Relaxed structures from a DFT study of an O vacancy near the interface of monoclinic HfO2(001) on amorphous SiO2

They can include metastable forms and reference structures, such as a clean host or a free molecule. Learned potentials proposed many of the starting structures, and made any amorphous part.

A reaction's end (H2Hf50O177Si39, charge +2), relaxed in HSE06:
268
Lattice="11.4649 0 0 0.1224 11.5557 0 0 0 26.6217" pbc="T T T"
O 0.527 4.087 0.047
O 10.477 1.843 0.108
O 2.878 8.662 0.083
O 7.962 8.853 0.122
O 3.436 11.338 0.091
O 1.199 6.749 0.228
O 6.146 4.173 0.309
O 2.779 2.31 0.519
O 9.644 5.302 0.536
O 0.589 9.315 0.508
O 7.442 0.293 0.62
O 5.486 7.081 0.696
Hf 5.68 11.424 0.674
Hf 3.584 6.813 0.889
Hf 10.005 9.023 0.962
Hf 0.775 2.243 1.205
Hf 7.756 4.509 1.228
Hf 9.121 0.783 1.393
Hf 4.7 3.22 1.359
Hf 2.389 10.115 1.533
Hf 0.14 5.589 1.568
Hf 6.836 8.015 1.671
O 1.177 0.323 1.786
O 8.293 2.695 1.825
O 3.63 4.961 1.775
O 10.634 7.359 2.013
O 5.93 9.784 1.967
O 5.457 1.496 2.364
O 10.115 10.703 2.417
O 0.915 3.784 2.54
O 7.75 6.187 2.466
O 3.28 8.377 2.569
O 10.809 1.756 2.738
O 8.622 8.673 2.75
O 3.864 10.981 2.747
O 6.309 4.06 2.822
O 1.643 6.279 2.863
O 3.522 2.888 3.203
O 10.328 5.11 3.231
O 8.086 0.524 3.3
O 1.245 9.752 3.281
O 5.842 7.567 3.45
Hf 0.192 0.005 3.642
Hf 7.154 2.321 3.629
Hf 2.625 4.652 3.692
Hf 9.519 6.959 3.686
Hf 4.823 9.357 3.726
Hf 3.918 1.088 3.977
Hf 10.88 3.353 4.144
Hf 1.772 7.948 4.122
Hf 8.644 10.285 4.112
Hf 6.316 5.714 4.157
O 1.922 0.818 4.397
O 8.868 3.002 4.503
O 4.344 5.385 4.529
O 11.233 7.575 4.573
O 6.636 9.898 4.642
O 5.848 1.329 5.007
O 1.315 3.65 5.104
O 8.242 5.861 5.119
O 10.502 10.54 5.057
O 3.656 8.268 5.173
O 11.157 1.447 5.344
O 4.331 10.779 5.303
O 6.608 3.771 5.383
O 2.087 6.094 5.441
O 8.943 8.325 5.404
O 3.611 2.074 5.887
O 1.379 8.982 5.934
O 10.508 4.354 5.968
O 6.008 6.726 6.037
O 8.24 11.254 5.981
Hf 6.204 11.235 6.163
Hf 1.602 1.746 6.281
Hf 8.503 3.965 6.325
Hf 10.868 8.611 6.341
Hf 3.941 6.388 6.381
Hf 9.917 0.391 6.726
Hf 5.292 2.839 6.741
H 6.854 9.068 6.724
Hf 3.121 9.66 6.74
Hf 0.78 5.063 6.792
Hf 7.854 7.122 6.765
O 8.964 2.185 7.132
O 2.202 11.458 7.058
O 4.407 4.598 7.194
O 11.301 6.853 7.248
H 7.314 9.27 7.302
O 6.187 1.125 7.656
O 1.661 3.359 7.713
O 10.894 10.249 7.658
O 8.629 5.571 7.77
O 4.057 7.967 7.786
O 5.041 10.4 7.832
O 0.118 1.271 7.94
O 7.034 3.627 8.002
O 9.312 8.171 8.019
O 2.453 5.935 8.057
O 8.855 0.072 8.535
O 4.258 2.443 8.544
O 2.06 9.297 8.517
O 11.185 4.711 8.638
O 6.708 7.06 8.613
Hf 7.923 1.861 8.917
Hf 1.104 11.108 8.883
Hf 3.308 4.222 9.007
Hf 10.249 6.495 9.099
Hf 5.586 8.713 9.082
Hf 4.71 0.602 9.278
Hf 0.166 2.885 9.384
Hf 9.4 9.808 9.375
Hf 7.084 5.189 9.474
Hf 2.465 7.543 9.496
O 7.357 9.569 9.572
O 2.739 0.222 9.658
O 9.641 2.438 9.862
O 5.092 4.887 9.887
O 0.533 7.092 9.948
O 6.587 0.824 10.243
O 11.28 10.132 10.207
O 2.023 3.172 10.314
O 8.959 5.374 10.396
O 4.427 7.712 10.434
O 0.484 0.978 10.534
O 7.338 3.281 10.536
O 5.105 10.206 10.523
O 2.84 5.593 10.669
O 9.705 7.919 10.715
O 4.331 1.605 11.04
O 2.119 8.812 11.142
O 8.966 10.903 11.125
O 11.251 3.848 11.259
Hf 2.326 1.2 11.53
O 6.709 6.079 11.509
Hf 9.221 3.606 11.607
Hf 7.047 10.466 11.572
Hf 4.703 5.865 11.697
Hf 6.131 2.183 11.811
Hf 0.116 8.232 11.753
Hf 10.759 11.519 11.834
Hf 3.853 9.455 11.971
Hf 1.543 4.573 12.072
O 7.442 8.711 12.231
Hf 8.401 7.015 12.393
O 3.041 11.14 12.355
O 5.002 3.835 12.511
O 1.46 6.839 12.6
O 10.984 9.82 12.709
O 9.632 1.639 12.779
O 7.218 0.652 12.858
O 2.546 2.863 12.85
O 7.614 3.048 13.044
O 4.006 7.654 13.015
O 0.702 0.625 13.123
O 9.321 4.943 13.085
O 5.478 10.497 13.084
O 10.475 7.049 13.166
O 3.268 5.351 13.312
O 4.784 1.573 13.582
Si 3.992 3.073 13.573
Si 2.708 6.851 13.629
Si 8.253 1.682 13.654
O 0.434 4.746 13.659
Si 10.559 5.566 13.955
Si 5.049 0.033 14.25
O 8.064 6.978 14.344
O 1.604 9.803 14.254
Si 0.846 11.275 14.462
O 10.805 11.03 15.048
O 3.884 3.465 15.082
O 2.296 7.4 15.086
O 3.944 11.006 15.073
O 8.21 1.663 15.268
O 6.153 0.256 15.381
O 10.38 5.374 15.543
Si 1.606 8.799 15.549
O 8.966 9.134 15.531
O 1.552 0.414 15.68
Si 8.23 7.692 15.774
O 11.523 8.655 15.95
Si 10.352 9.791 16.01
Si 6.9 1.388 16.249
Si 2.918 11.124 16.305
O 6.016 2.746 16.426
O 6.772 7.875 16.407
Si 4.617 3.58 16.511
O 2.443 9.608 16.681
O 4.769 5.162 16.757
O 9.046 6.918 16.964
Si 10.255 5.856 17.087
O 10.226 10.343 17.498
O 3.432 0.337 17.552
O 3.558 2.975 17.551
O 0.17 6.554 17.553
O 4.583 7.709 17.649
O 7.202 0.779 17.706
Si 6.088 8.32 17.788
Si 4.21 6.15 17.925
O 6.322 9.906 17.876
O 2.633 5.997 18.124
O 10.006 4.701 18.23
Si 3.087 1.69 18.389
O 1.511 1.696 18.695
Si 7.034 11.081 18.729
Si 1.211 6.367 18.771
Si 10.066 10.594 19.074
O 5.001 5.653 19.24
O 6.67 7.689 19.174
O 10.746 0.379 19.447
O 8.472 10.694 19.377
O 1.331 7.718 19.626
O 3.976 1.71 19.715
Si 10.717 4.384 19.69
O 0.659 5.183 19.717
Si 0.392 1.47 19.849
O 10.753 9.386 19.906
O 5.952 11.378 19.885
O 11.028 2.837 19.98
Si 6.158 6.43 20.045
O 7.396 5.455 20.331
Si 0.726 8.918 20.491
O 1.821 10.121 20.465
Si 4.822 0.77 20.706
O 9.808 4.86 20.944
O 1.189 1.002 21.203
O 5.838 1.7 21.535
O 5.471 6.822 21.471
Si 8.339 5.006 21.56
Si 2.196 11.237 21.59
O 3.802 11.535 21.578
O 5.24 4.191 21.986
O 0.531 8.484 22.048
O 7.761 3.585 22.152
Si 6.261 2.995 22.37
Si 5.041 5.698 22.547
O 8.3 6.174 22.712
O 1.699 10.612 23.029
O 3.543 5.806 23.083
Si 0.736 9.333 23.401
O 6.064 2.485 23.91
O 5.987 5.847 23.855
Si 7.389 6.596 23.994
O 10.771 9.802 23.98
O 10.126 0.698 24.337
O 7.129 8.161 24.274
O 11.218 2.99 24.416
O 1.706 4.669 24.358
Si 3.218 5.164 24.534
O 8.269 10.422 24.516
O 3.525 1.437 24.585
O 1.328 8.402 24.591
O 10.711 5.506 24.764
Si 9.8 10.767 24.804
Si 4.806 2.433 24.889
O 4.132 3.887 24.959
Si 0.328 4.358 25.053
Si 11.078 1.62 25.204
O 8.136 6.022 25.328
Si 7.277 9.407 25.302
O 1.119 1.107 25.699
O 3.446 6.22 25.683
Si 9.68 6.209 25.776
O 5.944 10.172 25.763
Si 2.76 1.111 25.973
O 10.148 7.71 26.029
Si 1.38 8.221 26.181
O 5.2 1.832 26.37
O 9.962 10.776 26.433
